Relaxed structures from a DFT study of interstitial H in amorphous InGaZnO4 of low density (5.24 g/cm³)

They can include metastable forms and reference structures, such as a clean host or a free molecule. Learned potentials proposed many of the starting structures, and made any amorphous part.

A periodic cell (24 Ga, 1 H, 24 In, 96 O and 24 Zn atoms, charge -1), relaxed in HSE06:
169
Lattice="13.4327 0 0 0 13.4327 0 0 0 13.4327" pbc="T T T"
O 3.06 0.266 0.138
O 1.784 2.828 0.375
H 10.925 3.275 0.368
Zn 7.203 3.861 0.489
Zn 7.193 12.372 0.477
Ga 3.469 2.024 0.618
In 5.694 7.011 0.591
O 13.225 5.121 0.826
O 9.858 8.353 0.91
In 1.475 9.953 0.887
In 9.627 6.342 0.994
O 12.791 9.651 0.962
Ga 8.405 9.373 1.287
In 4.205 12.587 1.473
Ga 0.97 3.945 1.616
In 13.019 7.161 1.601
O 3.26 10.672 1.576
O 8.275 5.085 1.671
O 7.141 8.108 1.675
Zn 2.929 6.604 1.755
Zn 11.492 3.889 1.978
O 4.282 1.343 2.096
O 7.02 2.747 2.09
O 1.482 7.883 2.131
O 6.453 13.047 2.154
O 11.2 6.01 2.422
O 4.661 7.302 2.404
O 2.215 4.925 2.483
O 13.15 2.991 2.562
O 8.491 10.575 2.637
Ga 6.01 1.413 2.676
Ga 12.52 10.079 2.741
O 5.585 10.26 2.911
Ga 5.919 8.457 3.038
O 0.852 10.611 3.049
O 10.132 3.199 3.127
O 12.339 8.271 3.322
Ga 3.809 10.513 3.348
In 8.157 3.942 3.395
O 3.502 12.373 3.54
O 11.299 11.076 3.605
In 6.966 11.641 3.632
Zn 1.477 8.79 3.829
Ga 10.957 7.153 3.913
O 0.059 0.198 3.977
O 9.315 7.95 3.954
Zn 1.458 12.264 4.004
Ga 0.066 2.048 4.118
Zn 2.185 4.614 4.348
In 9.628 10.041 4.352
O 5.969 1.171 4.479
Ga 10.339 2.242 4.638
O 7.034 5.178 4.571
O 3.374 9.225 4.551
Zn 11.913 12.663 4.587
O 1.668 2.739 4.662
O 6.307 8.125 4.779
Zn 7.872 6.899 4.897
O 10.38 0.422 5.038
Zn 4.448 13.306 5.003
O 8.567 2.661 5.127
O 8.387 11.53 5.184
O 12.063 2.604 5.274
O 3.896 5.448 5.309
O 5.72 11.881 5.338
O 0.854 8.836 5.603
O 11.376 6.762 5.655
In 4.623 7.412 5.656
Ga 7.08 1.843 5.778
O 1.09 5.554 5.755
O 2.03 11.75 5.82
Zn 5.859 4.804 6.042
In 13.323 7.167 6.097
Zn 2.086 1.904 6.328
O 10.311 9.568 6.258
O 12.325 11.862 6.388
O 3.75 0.766 6.539
In 2.486 9.855 6.526
Ga 7.133 12.019 6.459
Ga 9.61 0.316 6.686
O 7.752 0.386 6.729
O 8.447 6.75 6.693
O 5.99 2.964 6.751
Zn 10.066 7.723 6.92
O 0.521 1.026 7.01
In 2.714 5.226 7.018
O 3.403 8.107 7.152
Ga 11.025 10.912 7.218
In 0.677 12.373 7.221
In 12.367 2.283 7.318
O 3.045 3.268 7.422
O 5.479 6.245 7.402
Ga 4.524 2.212 7.538
O 10.185 1.871 7.597
O 10.06 12.386 7.856
O 12.907 7.625 8.15
O 7.138 11.363 8.099
O 1.08 10.239 8.199
O 3.96 11.07 8.194
Zn 3.639 13.017 8.169
In 7.364 7.016 8.376
O 12.824 3.958 8.478
O 2.006 6.004 8.716
O 11.457 10.049 8.809
O 9.45 7.92 8.871
Ga 13.141 9.281 8.947
O 1.79 12.752 8.946
O 4.422 1.191 9.047
In 4.192 7.549 9.002
O 6.051 8.462 9.033
Zn 5.709 10.373 8.964
In 13.34 5.885 9.143
Ga 9.334 2.108 9.228
Zn 8.451 12.134 9.178
O 12.306 1.507 9.355
Zn 11.083 13.306 9.621
O 7.616 2.39 9.66
In 2.531 10.776 9.728
Zn 0.452 0.427 9.832
O 8.042 5.75 9.938
Ga 10.052 9.339 9.861
O 9.248 0.338 10.005
Ga 12.051 3.301 10.071
O 11.63 5.442 10.291
O 3.275 8.961 10.319
O 12.583 12.407 10.251
O 9.138 10.827 10.424
O 10.291 3.041 10.518
O 5.356 4.016 10.457
Zn 7.259 4.115 10.501
Zn 2.37 5.284 10.476
In 9.837 6.461 10.597
O 0.032 9.485 10.747
O 6.031 11.143 10.745
In 4.47 2.222 10.817
O 3.899 6.481 10.8
O 2.611 3.462 11.032
O 0.711 6.162 11.11
O 3.25 12.133 11.213
O 10.435 8.328 11.32
In 7.754 1.147 11.44
O 5.729 0.666 11.512
O 1.215 0.946 11.533
O 13.05 3.458 11.641
Ga 5.043 12.411 11.578
Zn 0.595 7.976 11.837
In 12.707 11.154 11.814
Ga 1.249 2.715 12.005
Ga 3.573 7.987 11.992
In 4.588 4.89 12.175
Ga 9.21 11.351 12.182
In 12.457 5.436 12.302
Zn 6.174 10.041 12.313
Ga 2.005 12.932 12.33
O 8.041 2.993 12.372
Zn 9.894 3.518 12.474
O 10.21 5.527 12.577
O 5.241 8.478 12.628
O 8.464 12.994 12.633
O 10.896 10.909 12.706
O 2.071 8.642 12.826
O 4.561 2.892 12.918
O 0.919 11.615 12.944
O 6.395 5.384 13.047
O 12.513 7.412 13.038
Zn 11.202 8.93 13.063
O 7.935 10.416 13.241
O 5.406 11.848 13.322
O 3.67 6.348 13.38

A periodic cell (24 Ga, 24 In, 96 O and 24 Zn atoms), relaxed in r2SCAN:
168
Lattice="13.4327 0 0 0 13.4327 0 0 0 13.4327" pbc="T T T"
O 3.048 0.317 0.069
O 3.767 6.259 0.142
O 1.722 2.859 0.372
Zn 7.186 12.415 0.446
Zn 7.217 3.853 0.548
Ga 3.424 2.075 0.601
In 5.686 6.998 0.703
In 1.467 9.954 0.848
O 13.158 5.152 0.906
O 9.903 8.372 0.912
In 9.612 6.364 1.009
O 12.772 9.598 0.961
Ga 8.443 9.407 1.266
In 4.198 12.643 1.427
O 3.25 10.712 1.49
Ga 0.976 3.999 1.634
In 13.014 7.271 1.58
O 8.289 5.103 1.72
O 7.185 8.112 1.67
Zn 2.923 6.636 1.836
O 4.226 1.39 2.086
O 1.498 7.942 2.146
O 6.431 13.125 2.098
O 6.944 2.839 2.18
O 11.202 6.128 2.499
Zn 11.676 4.237 2.576
O 2.185 4.972 2.564
O 8.428 10.598 2.637
Ga 5.95 1.465 2.691
O 13.184 3.071 2.668
O 4.664 7.397 2.655
Ga 12.483 10.155 2.71
O 5.584 10.36 2.837
Ga 6.057 8.608 3.041
O 0.818 10.677 3.013
O 10.163 3.281 3.169
Ga 3.789 10.544 3.254
O 12.371 8.363 3.366
In 8.143 3.996 3.465
O 3.481 12.398 3.497
O 11.25 11.144 3.564
In 6.932 11.768 3.624
Zn 1.346 8.874 3.84
O 0.068 0.202 3.999
Ga 10.966 7.298 3.978
O 9.294 8.02 3.954
Zn 1.47 12.278 4.019
Ga 0.095 2.037 4.179
Zn 2.183 4.571 4.425
In 9.58 10.122 4.359
O 5.949 1.101 4.48
O 3.306 9.28 4.462
O 7.004 5.255 4.61
Zn 11.919 12.677 4.582
Ga 10.322 2.236 4.651
O 1.692 2.713 4.731
O 6.311 8.236 4.803
Zn 7.839 6.981 4.889
O 10.363 0.41 4.991
In 4.386 7.461 5.046
Zn 4.366 13.28 5.021
O 8.536 2.638 5.109
O 3.98 5.419 5.223
O 8.362 11.636 5.189
O 12.056 2.614 5.286
O 5.653 11.852 5.337
O 11.406 6.802 5.684
O 0.876 8.866 5.652
Ga 7.04 1.827 5.774
O 2.078 11.743 5.813
O 1.212 5.561 5.863
Zn 5.881 4.884 6.113
In 13.389 7.149 6.129
O 10.283 9.586 6.247
Zn 2.063 1.952 6.444
O 12.322 11.862 6.366
Ga 7.053 12.016 6.471
Ga 9.558 0.249 6.622
O 3.729 0.778 6.552
In 2.592 9.833 6.552
O 8.44 6.753 6.669
O 7.702 0.382 6.76
O 6.007 2.979 6.765
Zn 10.062 7.736 6.907
O 3.53 7.976 6.945
O 0.516 1.011 7.088
In 2.964 5.337 7.06
Ga 11.034 10.91 7.216
In 0.691 12.329 7.215
In 12.333 2.26 7.336
O 3.081 3.32 7.445
O 10.136 1.838 7.511
Ga 4.533 2.22 7.551
O 5.431 5.927 7.747
O 10.031 12.367 7.842
O 7.092 11.327 8.099
O 12.952 7.572 8.184
O 1.094 10.217 8.17
O 3.925 11.029 8.158
Zn 3.626 12.999 8.151
In 7.312 7.047 8.32
O 12.877 3.934 8.497
O 2.176 6.065 8.788
O 9.447 7.93 8.836
O 11.479 10.013 8.788
In 4.177 7.446 8.938
Ga 13.166 9.247 8.923
O 4.421 1.157 9.042
O 6.01 8.444 9.045
Zn 5.657 10.335 8.965
O 1.79 12.742 8.965
Ga 9.234 2.1 9.101
In 0.04 5.833 9.152
Zn 8.393 12.139 9.154
O 12.22 1.521 9.385
O 7.533 2.424 9.619
Zn 11.015 13.301 9.585
In 2.494 10.758 9.739
Zn 0.405 0.434 9.769
O 8.049 5.724 9.847
Ga 10.052 9.352 9.835
O 9.175 0.369 9.946
Zn 6.941 4.222 9.865
Ga 11.997 3.333 10.062
O 12.541 12.376 10.117
O 10.172 3.168 10.3
O 11.675 5.449 10.29
O 3.306 8.936 10.262
O 5.17 4.013 10.38
O 9.148 10.847 10.379
Zn 2.476 5.204 10.523
In 9.871 6.472 10.468
O 0.104 9.471 10.72
O 6.014 11.114 10.736
In 4.339 2.188 10.825
O 3.932 6.484 10.91
O 2.463 3.34 10.961
O 0.776 6.073 11.152
O 3.231 12.103 11.222
O 10.416 8.316 11.294
In 7.693 1.147 11.414
O 5.67 0.671 11.517
O 1.066 0.887 11.546
Ga 5.029 12.397 11.561
O 12.896 3.392 11.715
In 12.697 11.159 11.719
Zn 0.63 7.926 11.792
Ga 3.612 8.053 11.948
Ga 1.128 2.661 12.012
Zn 9.438 3.818 11.973
Ga 9.203 11.342 12.148
In 4.706 4.923 12.214
In 12.468 5.412 12.324
Zn 6.163 10.04 12.334
Ga 1.97 12.924 12.311
O 8.087 2.764 12.626
O 10.214 5.445 12.599
O 8.447 12.974 12.579
O 5.227 8.492 12.725
O 10.9 10.895 12.666
O 2.088 8.581 12.822
O 4.528 2.927 12.895
O 0.889 11.587 12.91
O 12.512 7.411 12.985
Zn 11.213 8.934 13.011
O 6.507 5.42 13.087
O 7.945 10.4 13.212
O 5.411 11.843 13.308

A periodic cell (24 Ga, 1 H, 24 In, 96 O and 24 Zn atoms, charge +1), relaxed in r2SCAN:
169
Lattice="13.4327 0 0 0 13.4327 0 0 0 13.4327" pbc="T T T"
O 3.064 0.307 0.061
O 1.736 2.837 0.355
Zn 7.609 3.792 0.477
O 4.135 5.857 0.462
Zn 7.232 12.476 0.48
Ga 3.446 2.071 0.573
In 5.815 6.985 0.776
In 1.524 9.92 0.881
O 13.138 5.092 0.993
O 9.987 8.428 1.03
In 9.661 6.4 1.085
O 12.846 9.554 1.069
Ga 8.53 9.457 1.343
In 4.212 12.653 1.438
O 3.31 10.692 1.512
Ga 0.98 3.921 1.65
O 8.145 5.223 1.688
In 13.096 7.206 1.659
O 7.252 8.153 1.706
Zn 3.043 6.538 1.913
O 4.284 1.398 2.049
O 7.068 2.819 2.097
O 6.501 13.153 2.149
O 1.607 7.858 2.186
Zn 11.693 4.2 2.57
O 2.175 4.906 2.598
O 11.197 6.1 2.577
Ga 6.005 1.507 2.666
O 13.176 2.988 2.666
O 4.742 7.42 2.744
Ga 12.558 10.074 2.828
O 8.471 10.588 2.762
O 5.652 10.38 2.885
Ga 6.15 8.635 3.111
O 0.897 10.605 3.078
O 10.139 3.332 3.215
Ga 3.851 10.551 3.282
In 8.129 4.043 3.451
O 12.459 8.27 3.466
O 3.495 12.401 3.499
O 11.294 11.046 3.651
In 7.002 11.799 3.672
Zn 1.476 8.806 3.87
O 0.076 0.135 4.046
Ga 10.989 7.261 4.051
O 9.323 7.999 4.055
Zn 1.494 12.228 4.071
Ga 0.054 1.968 4.182
Zn 2.053 4.497 4.431
O 5.886 1.244 4.482
O 3.398 9.302 4.526
In 9.603 10.092 4.477
O 7.046 5.304 4.64
Zn 11.898 12.653 4.585
Ga 10.28 2.236 4.686
O 1.645 2.645 4.759
O 10.306 0.377 4.876
O 6.385 8.261 4.877
Zn 4.378 13.341 4.969
O 8.486 2.668 5.11
Zn 7.894 7.003 5.072
In 4.45 7.464 5.052
O 12.038 2.556 5.296
O 4.046 5.426 5.341
O 8.414 11.679 5.316
O 5.676 11.921 5.327
O 1.007 8.78 5.682
Ga 7.02 1.84 5.8
O 1.148 5.527 5.836
O 11.401 6.784 5.773
O 2.089 11.701 5.861
Zn 5.888 4.891 6.079
In 13.373 7.161 6.157
O 10.278 9.55 6.364
O 12.289 11.86 6.394
Ga 9.508 0.091 6.5
O 3.649 0.721 6.526
Zn 1.958 1.894 6.478
Ga 7.007 12.015 6.538
In 2.666 9.795 6.612
O 7.664 0.39 6.78
O 5.964 2.966 6.868
O 8.486 6.712 6.851
In 2.837 5.311 7.039
Zn 10.103 7.707 7.044
O 3.622 7.878 6.994
O 0.468 0.966 7.223
In 0.674 12.27 7.237
O 10.125 1.727 7.343
Ga 11.042 10.899 7.291
In 12.287 2.252 7.368
O 3.014 3.295 7.417
Ga 4.417 2.142 7.497
O 5.77 5.677 7.941
O 9.98 12.333 7.86
Zn 3.583 12.926 8.143
O 13.011 7.532 8.235
O 1.109 10.169 8.163
O 3.915 10.961 8.187
O 7.019 11.309 8.157
O 12.877 3.926 8.53
In 7.473 7.006 8.591
O 2.273 6.036 8.85
O 11.537 9.995 8.839
Ga 9.173 2.106 8.864
Zn 6.289 4.053 8.852
O 4.369 1.11 9.008
In 4.182 7.357 9.002
O 9.489 7.934 9.018
Ga 13.212 9.207 8.971
Zn 5.631 10.246 9.042
O 1.757 12.687 9.004
O 6.01 8.341 9.107
In 0.052 5.795 9.232
Zn 8.358 12.105 9.182
O 12.134 1.537 9.417
O 7.545 2.719 9.437
Zn 10.934 13.353 9.586
Zn 0.341 0.433 9.745
In 2.446 10.732 9.781
O 9.043 0.45 9.853
Ga 10.118 9.414 9.922
O 10.075 3.269 9.972
Ga 11.898 3.374 10.086
O 12.454 12.391 10.117
O 5.107 3.959 10.337
O 3.379 8.941 10.255
O 11.692 5.454 10.361
O 8.076 5.857 10.372
O 9.213 10.919 10.447
Zn 2.49 5.158 10.61
O 0.266 9.507 10.74
In 4.294 2.128 10.805
Zn 8.461 4.027 10.832
In 10 6.591 10.792
O 6.03 11.015 10.805
O 2.43 3.279 10.969
O 3.941 6.468 11.059
O 0.806 6.045 11.205
O 3.263 12.072 11.234
O 5.713 0.626 11.397
In 7.715 1.146 11.396
O 10.635 8.483 11.393
O 1.037 0.832 11.539
Ga 5.065 12.358 11.558
O 12.859 3.374 11.724
In 12.718 11.179 11.709
Zn 0.691 7.906 11.845
Ga 3.694 8.153 11.921
Ga 1.074 2.61 12.003
H 7.191 5.89 11.958
In 4.807 4.843 12.198
Ga 9.288 11.393 12.231
O 8.033 2.927 12.325
Ga 1.986 12.899 12.308
In 12.441 5.378 12.414
Zn 6.215 10.054 12.475
O 8.495 13.028 12.606
O 10.284 5.622 12.718
O 4.58 2.859 12.845
O 6.726 5.595 12.782
O 5.274 8.468 12.807
O 10.978 10.975 12.777
O 2.189 8.502 12.889
O 0.935 11.531 12.907
O 12.636 7.401 13.062
Zn 11.346 8.986 13.17
O 8.012 10.464 13.303
O 5.463 11.886 13.333

A periodic cell (24 Ga, 1 H, 24 In, 96 O and 24 Zn atoms, charge +1), relaxed in HSE06:
169
Lattice="13.4327 0 0 0 13.4327 0 0 0 13.4327" pbc="T T T"
O 3.059 0.3 0.077
O 1.746 2.829 0.353
O 4.107 5.865 0.448
Zn 7.634 3.75 0.504
Zn 7.233 12.468 0.493
Ga 3.456 2.061 0.571
In 5.755 7.027 0.745
In 1.526 9.916 0.876
O 13.136 5.076 0.965
O 9.958 8.392 1.011
O 12.855 9.562 1.04
In 9.69 6.368 1.069
Ga 8.51 9.425 1.325
In 4.205 12.649 1.441
O 3.297 10.7 1.515
Ga 0.961 3.902 1.626
In 13.114 7.179 1.649
O 8.226 5.165 1.688
O 7.224 8.133 1.683
Zn 3.044 6.509 1.949
O 4.306 1.381 2.034
O 7.067 2.803 2.123
O 1.598 7.84 2.181
O 6.515 13.135 2.173
Zn 11.668 4.168 2.555
O 2.118 4.897 2.61
O 11.212 6.077 2.575
Ga 6.013 1.485 2.682
O 13.166 2.979 2.66
O 4.732 7.415 2.732
O 8.467 10.55 2.743
Ga 12.555 10.059 2.796
O 5.644 10.354 2.881
Ga 6.137 8.607 3.098
O 0.889 10.589 3.061
O 10.132 3.278 3.197
Ga 3.853 10.547 3.277
O 12.46 8.256 3.424
In 8.144 4.02 3.455
O 3.498 12.394 3.496
O 11.29 11.014 3.632
In 7.003 11.751 3.66
Zn 1.474 8.808 3.86
O 0.043 0.104 3.998
Ga 11.008 7.248 4.038
Zn 1.485 12.216 4.047
O 9.349 7.986 4.059
Ga 0.014 1.924 4.163
Zn 1.827 4.473 4.41
O 5.879 1.261 4.494
O 3.391 9.31 4.522
In 9.605 10.07 4.457
Zn 11.877 12.618 4.58
Ga 10.274 2.209 4.676
O 1.592 2.614 4.741
O 7.113 5.28 4.659
O 10.305 0.361 4.909
O 6.398 8.257 4.859
Zn 4.399 13.333 4.968
O 8.497 2.651 5.117
Zn 7.91 6.999 5.075
In 4.468 7.529 5.117
O 12.022 2.542 5.291
O 8.397 11.617 5.278
O 5.695 11.921 5.315
O 4.133 5.52 5.431
O 1.019 8.761 5.679
Ga 7.027 1.836 5.804
O 11.421 6.798 5.766
O 1.137 5.542 5.851
O 2.057 11.699 5.853
Zn 5.941 4.917 6.109
In 13.371 7.18 6.181
Zn 1.972 1.871 6.449
O 10.282 9.561 6.351
O 12.291 11.849 6.398
Ga 9.532 0.135 6.546
O 3.66 0.72 6.523
Ga 7.036 11.998 6.513
In 2.639 9.82 6.612
O 7.683 0.374 6.756
O 5.981 2.958 6.88
O 8.472 6.75 6.872
In 2.841 5.277 7.011
Zn 10.093 7.726 7.037
O 3.651 7.988 7.027
O 0.446 0.967 7.151
In 0.664 12.291 7.226
Ga 11.037 10.9 7.286
O 10.137 1.751 7.379
In 12.301 2.264 7.362
O 3.014 3.281 7.378
Ga 4.427 2.147 7.481
O 9.993 12.341 7.866
O 5.824 5.69 7.976
O 7.038 11.315 8.14
O 13.039 7.547 8.248
O 1.109 10.184 8.184
O 3.916 11.001 8.19
Zn 3.578 12.96 8.159
O 12.874 3.94 8.52
In 7.48 7.021 8.619
O 2.294 6.032 8.807
O 11.531 9.998 8.832
Ga 9.188 2.125 8.9
Zn 6.313 4.069 8.886
O 4.359 1.149 9.009
In 4.177 7.385 8.998
O 9.491 7.943 9.032
Ga 13.21 9.227 8.99
Zn 5.646 10.262 9.024
O 1.733 12.704 8.988
O 6.007 8.348 9.113
In 0.05 5.803 9.224
Zn 8.374 12.099 9.18
O 12.157 1.543 9.401
O 7.57 2.738 9.465
Zn 10.938 13.375 9.615
Zn 0.33 0.416 9.791
In 2.471 10.762 9.758
O 9.041 0.459 9.865
Ga 10.123 9.418 9.931
O 10.102 3.262 10.011
Ga 11.919 3.377 10.081
O 3.345 8.952 10.244
O 12.433 12.406 10.193
O 5.114 3.977 10.358
O 11.699 5.466 10.35
O 8.101 5.864 10.39
O 9.213 10.917 10.459
Zn 2.495 5.174 10.581
In 4.307 2.153 10.802
In 10.013 6.599 10.789
O 0.207 9.508 10.765
O 6.005 11.04 10.797
Zn 8.493 4.033 10.871
O 2.443 3.294 10.969
O 3.936 6.481 11.051
O 0.804 6.056 11.176
O 3.252 12.096 11.227
O 5.716 0.64 11.381
In 7.718 1.142 11.408
O 10.628 8.48 11.395
O 1.05 0.843 11.559
Ga 5.055 12.381 11.56
O 12.883 3.385 11.708
Zn 0.673 7.911 11.848
In 12.713 11.179 11.754
Ga 3.669 8.165 11.901
Ga 1.094 2.622 11.999
H 7.176 5.903 11.993
In 4.8 4.854 12.205
Ga 9.284 11.39 12.241
O 8.043 2.907 12.34
Ga 1.983 12.903 12.323
In 12.446 5.377 12.396
Zn 6.211 10.07 12.452
O 8.49 13.024 12.612
O 10.303 5.614 12.7
O 4.564 2.869 12.84
O 6.702 5.613 12.806
O 5.246 8.495 12.781
O 10.966 10.966 12.787
O 2.176 8.518 12.877
O 0.935 11.539 12.92
O 12.634 7.382 13.074
Zn 11.332 8.968 13.178
O 8.003 10.456 13.298
O 5.456 11.913 13.333

A periodic cell (24 Ga, 1 H, 24 In, 96 O and 24 Zn atoms, charge +1), relaxed in r2SCAN:
169
Lattice="13.4327 0 0 0 13.4327 0 0 0 13.4327" pbc="T T T"
O 3.071 0.301 0.022
O 3.842 6.22 0.201
O 1.734 2.832 0.342
Zn 7.169 12.506 0.404
Zn 7.361 3.765 0.541
Ga 3.434 2.054 0.575
In 5.68 7.068 0.761
O 9.886 8.3 0.921
In 1.485 9.928 0.867
O 13.151 5.083 0.955
In 9.58 6.284 0.991
O 12.789 9.548 1.007
Ga 8.461 9.388 1.275
In 4.166 12.612 1.415
O 3.276 10.663 1.518
Ga 1.054 3.964 1.625
In 13.03 7.234 1.618
O 7.243 8.056 1.749
O 8.698 4.684 1.821
Zn 2.96 6.614 1.867
O 4.173 1.341 2.085
O 6.461 13.143 2.103
O 6.779 2.902 2.188
O 1.521 7.892 2.185
H 9.719 2.94 2.296
Zn 11.808 4.236 2.461
O 11.192 6.07 2.532
O 2.259 4.928 2.577
Ga 5.888 1.438 2.688
O 13.3 3.067 2.713
O 8.461 10.547 2.67
O 10.504 2.807 2.847
O 4.705 7.394 2.753
Ga 12.513 10.1 2.762
O 5.626 10.339 2.833
O 0.847 10.625 3.041
Ga 6.126 8.606 3.119
Ga 3.838 10.521 3.282
O 12.382 8.306 3.409
In 7.721 4.149 3.536
O 3.496 12.37 3.502
O 11.274 11.098 3.588
In 6.98 11.756 3.603
Zn 1.416 8.841 3.871
O 0.088 0.167 4.011
Ga 10.965 7.241 4.005
O 9.304 7.988 4.021
Zn 1.49 12.237 4.04
Ga 0.114 1.997 4.201
Zn 2.117 4.514 4.417
In 9.607 10.092 4.395
O 5.92 1.152 4.483
O 3.362 9.271 4.515
Ga 10.316 2.155 4.591
Zn 11.934 12.65 4.571
O 1.69 2.679 4.812
O 6.862 5.45 4.754
O 8.534 2.703 4.886
O 6.335 8.307 4.898
O 10.332 0.35 4.95
Zn 4.361 13.257 5.03
Zn 7.868 7.109 5.1
In 4.426 7.436 5.074
O 12.011 2.605 5.233
O 8.384 11.609 5.205
O 5.684 11.865 5.3
O 4.029 5.41 5.409
Ga 7.085 1.829 5.723
O 11.405 6.77 5.722
O 0.971 8.794 5.687
O 1.144 5.518 5.824
O 2.101 11.701 5.83
In 13.37 7.149 6.154
Zn 5.851 4.889 6.298
O 10.309 9.569 6.29
O 12.328 11.859 6.364
Zn 2.066 1.9 6.514
Ga 7.061 12.008 6.461
Ga 9.584 0.194 6.611
O 3.734 0.729 6.575
In 2.658 9.797 6.607
O 7.73 0.392 6.695
O 6.053 2.947 6.767
O 8.522 6.72 6.816
Zn 10.128 7.738 6.976
O 3.63 7.904 7.015
O 0.474 0.996 7.071
In 2.79 5.255 7.075
Ga 11.058 10.913 7.238
In 0.704 12.309 7.209
In 12.309 2.279 7.319
O 10.109 1.853 7.394
Ga 4.57 2.155 7.542
O 3.122 3.273 7.475
O 10.025 12.347 7.86
O 5.833 5.69 8.096
O 7.061 11.356 8.105
O 12.99 7.536 8.225
O 1.119 10.182 8.174
O 3.92 10.992 8.184
Zn 3.618 12.971 8.208
O 12.887 3.933 8.502
In 7.489 7.074 8.537
O 11.534 10.014 8.793
O 2.24 6.023 8.859
O 9.478 7.995 8.943
Ga 9.181 2.179 8.971
In 4.226 7.39 9.015
Ga 13.204 9.219 8.955
Zn 5.66 10.314 8.985
O 1.757 12.722 8.98
O 4.45 1.132 9.058
O 6.043 8.419 9.07
In 0.086 5.805 9.227
Zn 8.353 12.159 9.178
Zn 6.669 4.328 9.334
O 12.177 1.519 9.359
O 7.501 2.585 9.501
Zn 10.95 13.349 9.635
Zn 0.344 0.407 9.771
In 2.476 10.718 9.773
O 9.095 0.452 9.858
Ga 10.117 9.457 9.884
O 10.126 3.232 10.147
Ga 11.95 3.334 10.056
O 8.182 5.633 10.111
O 12.457 12.388 10.172
O 11.717 5.469 10.32
O 3.341 8.913 10.289
O 9.199 10.937 10.418
O 5.177 4.023 10.459
Zn 2.545 5.168 10.635
In 9.998 6.603 10.589
O 0.181 9.482 10.744
O 6.036 11.117 10.742
In 4.34 2.2 10.839
O 2.445 3.278 10.94
O 3.995 6.466 10.987
O 0.818 6.032 11.222
O 3.244 12.092 11.205
In 7.692 1.233 11.34
O 10.595 8.452 11.321
Zn 8.919 4.178 11.414
O 5.691 0.684 11.506
Ga 5.04 12.412 11.545
O 1.015 0.841 11.551
O 12.877 3.367 11.7
In 12.69 11.153 11.748
Zn 0.629 7.895 11.83
Ga 1.102 2.619 11.988
Ga 3.632 8.057 11.975
Ga 9.234 11.395 12.208
In 4.897 4.925 12.292
Ga 1.968 12.901 12.29
In 12.435 5.357 12.36
Zn 6.184 10.074 12.361
O 8.098 2.867 12.49
O 8.44 13.031 12.547
O 10.136 5.494 12.55
O 5.241 8.523 12.761
O 10.917 10.934 12.761
O 4.562 2.929 12.921
O 2.102 8.532 12.864
O 0.914 11.548 12.918
O 12.525 7.357 13.03
Zn 11.254 8.951 13.114
O 7.969 10.415 13.241
O 6.646 5.459 13.308
O 5.415 11.862 13.304
